Relaxed crystal structures

LaNiAs2 (I-4m2), relaxed in r2SCAN:
{"group": "I-4m2", "cell": {"a": 4.134, "c": 9.597}, "sites": [["La", "2a", 0, 0, 0], ["Ni", "2c", 0, 0.5, 0.25], ["As", "4e", 0, 0, 0.3648]]}

Ba2NiIr (R3m), relaxed in r2SCAN:
{"group": "R3m", "cell": {"a": 4.276, "c": 25.839}, "sites": [["Ba", "3a", 0, 0, 0], ["Ba", "3a", 0, 0, 0.1585], ["Ni", "3a", 0, 0, 0.4125], ["Ir", "3a", 0, 0, 0.746]]}

Ba2NiIr (Amm2), relaxed in LDA:
{"group": "Amm2", "cell": {"a": 4.433, "b": 4.679, "c": 10.306}, "sites": [["Ba", "2a", 0, 0, 0.137], ["Ba", "2b", 0.5, 0, 0.8414], ["Ni", "2a", 0, 0, 0.452], ["Ir", "2b", 0.5, 0, 0.5212]]}

Th2NiRu (P21/m), relaxed in r2SCAN:
{"group": "P2_1/m", "cell": {"a": 5.986, "b": 4.106, "c": 7.586, "beta": 108.6}, "sites": [["Th", "2e", 0.2298, 0.25, 0.4326], ["Th", "2e", 0.2324, 0.25, 0.9369], ["Ni", "2e", 0.6772, 0.25, 0.2967], ["Ru", "2e", 0.6898, 0.25, 0.7896]]}

Th2NiRu (Fm-3m), relaxed in r2SCAN:
{"group": "Fm-3m", "cell": {"a": 7.036}, "sites": [["Th", "8c", 0.25, 0.25, 0.25], ["Ni", "4a", 0, 0, 0], ["Ru", "4b", 0.5, 0.5, 0.5]]}
